Relaxed point defects in CaMgTe2 (R-3m)

Each is one defect in a periodic cell, named by the atoms that it adds and removes. Nearby atoms may have rearranged, and its site needn't be the most stable one. Unless it was free, the lattice is the bulk crystal's, which may come from another functional.

One Ca vacancy (Ca24Mg25Te50, charge -2), relaxed in r2SCAN:
99
Lattice="-10.8869 -6.2856 7.1393 0 12.5712 7.1393 -10.8869 6.2856 -7.1393" pbc="T T T"
Mg -13.02 5.055 -3.621
Mg -8.756 5.053 -3.63
Mg -10.889 8.746 -3.63
Te -17.415 2.517 -1.931
Te -13.083 2.521 -1.899
Te -8.69 2.522 -1.899
Te -4.357 2.516 -1.931
Te -15.246 6.267 -1.9
Te -10.886 6.287 -1.88
Te -6.53 6.267 -1.901
Te -13.048 10.071 -1.899
Te -8.724 10.069 -1.901
Te -10.887 13.828 -1.932
Ca -17.511 0.001 0
Ca -13.074 -0.001 0.002
Ca -8.7 0.001 0
Ca -4.263 -0.001 0.003
Ca -2.129 3.689 0.001
Ca -15.256 3.763 0.019
Ca -10.886 3.757 0.002
Ca -6.517 3.763 0.019
Ca -4.35 7.535 0.001
Ca -13.077 7.551 0.003
Ca -8.696 7.55 0.003
Ca -15.236 11.322 0.001
Ca -10.886 11.331 0.017
Ca -6.537 11.323 0.001
Ca -13.018 15.166 0.003
Ca -8.758 15.169 0.001
Te -15.246 1.241 1.924
Te -10.887 1.237 1.944
Te -6.528 1.242 1.925
Te -17.435 5.032 1.924
Te -13.064 5.028 1.937
Te -8.708 5.028 1.939
Te -4.339 5.032 1.924
Te -15.259 8.809 1.944
Te -10.886 8.8 1.938
Te -6.514 8.81 1.945
Te -13.075 12.581 1.925
Te -8.699 12.582 1.924
Te -19.574 1.27 1.982
Te -2.204 1.27 1.982
Te -10.889 16.312 1.983
Mg -17.475 2.482 3.542
Mg -4.3 2.484 3.546
Mg -10.886 13.89 3.547
Mg -15.243 -1.259 3.571
Mg -10.888 -1.318 3.595
Mg -6.532 -1.257 3.571
Mg -13.079 2.492 3.571
Mg -8.697 2.494 3.571
Mg -19.6 6.286 3.572
Mg -15.268 6.285 3.571
Mg -10.887 6.286 3.571
Mg -6.505 6.286 3.572
Mg -2.174 6.285 3.57
Mg -17.474 10.088 3.596
Mg -13.076 10.077 3.571
Mg -8.696 10.08 3.572
Mg -4.299 10.089 3.599
Mg -15.242 13.829 3.571
Mg -6.531 13.831 3.57
Te -10.885 -3.739 5.158
Te -13.075 -0.01 5.218
Te -8.698 -0.009 5.216
Te -15.26 3.761 5.197
Te -10.887 3.772 5.205
Te -6.514 3.763 5.199
Te -17.434 7.54 5.218
Te -13.064 7.544 5.205
Te -8.71 7.544 5.205
Te -4.339 7.539 5.217
Te -19.57 11.303 5.159
Te -15.245 11.329 5.216
Te -10.887 11.335 5.199
Te -6.529 11.331 5.218
Te -2.2 11.301 5.161
Ca -8.756 -2.594 7.139
Ca -10.887 1.239 7.124
Ca -6.538 1.249 7.141
Ca -13.078 5.021 7.14
Ca -8.696 5.021 7.14
Ca -15.257 8.808 7.124
Ca -10.887 8.815 7.141
Ca -6.517 8.809 7.123
Te -13.049 2.501 9.043
Te -8.725 2.501 9.042
Te -15.245 6.305 9.043
Te -10.887 6.285 9.022
Te -6.528 6.304 9.041
Te -13.085 10.049 9.042
Te -8.691 10.051 9.041
Te -10.887 -1.258 9.074
Te -17.418 10.056 9.073
Te -4.358 10.055 9.073
Mg -10.885 3.824 10.772
Mg -13.018 7.516 10.772
Mg -8.752 7.519 10.764

One Mg vacancy (Ca25Mg24Te50, charge -2), relaxed in r2SCAN:
99
Lattice="-10.8869 -6.2856 7.1393 0 12.5712 7.1393 -10.8869 6.2856 -7.1393" pbc="T T T"
Mg -13.067 5.026 -3.55
Mg -8.705 5.026 -3.55
Mg -10.886 8.8 -3.549
Te -17.424 2.509 -1.935
Te -13.048 2.516 -1.923
Te -8.725 2.516 -1.923
Te -4.348 2.51 -1.934
Te -15.231 6.298 -1.922
Te -10.887 6.283 -1.932
Te -6.541 6.298 -1.922
Te -13.07 10.041 -1.923
Te -8.703 10.04 -1.923
Te -10.886 13.834 -1.935
Ca -17.411 -0.002 0
Ca -13.067 -0.001 0
Ca -8.706 -0.001 0
Ca -4.361 -0.001 0.001
Ca 0 -0.001 0
Ca -15.249 3.766 -0.001
Ca -6.524 3.766 -0.001
Ca -2.18 3.776 -0.001
Ca -4.353 7.54 0
Ca -10.887 11.321 -0.001
Ca -6.532 11.315 0
Ca -13.067 15.078 0
Ca -8.705 15.078 0
Ca -10.887 3.81 0.08
Ca -13.03 7.522 0.08
Ca -8.744 7.522 0.079
Te -15.241 1.244 1.933
Te -10.886 1.238 1.925
Te -6.532 1.245 1.933
Te -19.599 1.253 1.925
Te -2.174 1.254 1.925
Te -17.428 5.033 1.933
Te -13.14 4.983 1.881
Te -8.633 4.984 1.88
Te -4.344 5.033 1.934
Te -15.257 8.807 1.925
Te -6.517 8.806 1.924
Te -10.886 8.886 1.881
Te -13.073 12.574 1.933
Te -8.699 12.574 1.933
Te -10.886 16.344 1.926
Mg -10.885 -1.252 3.569
Mg -15.235 -1.249 3.57
Mg -6.537 -1.249 3.57
Mg -17.412 2.516 3.571
Mg -4.359 2.515 3.571
Mg -13.011 2.6 3.571
Mg -8.761 2.603 3.571
Mg -19.586 6.284 3.569
Mg -15.14 6.284 3.57
Mg -6.633 6.284 3.569
Mg -2.186 6.284 3.571
Mg -13.013 9.967 3.569
Mg -8.761 9.967 3.569
Mg -17.413 10.053 3.569
Mg -4.361 10.052 3.569
Mg -15.235 13.817 3.57
Mg -10.887 13.821 3.571
Mg -6.537 13.818 3.57
Te -10.886 -3.775 5.214
Te -13.073 -0.004 5.206
Te -8.698 -0.005 5.206
Te -15.256 3.762 5.215
Te -6.515 3.762 5.215
Te -17.428 7.535 5.206
Te -4.344 7.535 5.207
Te -19.599 11.316 5.215
Te -15.24 11.324 5.206
Te -10.886 11.331 5.215
Te -6.531 11.325 5.206
Te -2.174 11.315 5.214
Te -10.886 3.685 5.259
Te -13.14 7.586 5.259
Te -8.633 7.586 5.259
Ca -8.705 -2.509 7.139
Ca -10.886 1.247 7.142
Ca -6.533 1.253 7.14
Ca -13.029 5.047 7.061
Ca -8.742 5.047 7.06
Ca -4.353 5.03 7.14
Ca -15.248 8.803 7.141
Ca -10.886 8.759 7.059
Ca -6.524 8.803 7.14
Te -10.886 -1.268 9.074
Te -13.07 2.528 9.063
Te -8.702 2.528 9.062
Te -15.231 6.271 9.063
Te -10.885 6.284 9.072
Te -6.542 6.271 9.062
Te -17.424 10.058 9.074
Te -13.047 10.053 9.063
Te -8.725 10.053 9.062
Te -4.347 10.057 9.074
Mg -10.886 3.767 10.69
Mg -13.066 7.543 10.69
Mg -8.706 7.543 10.689
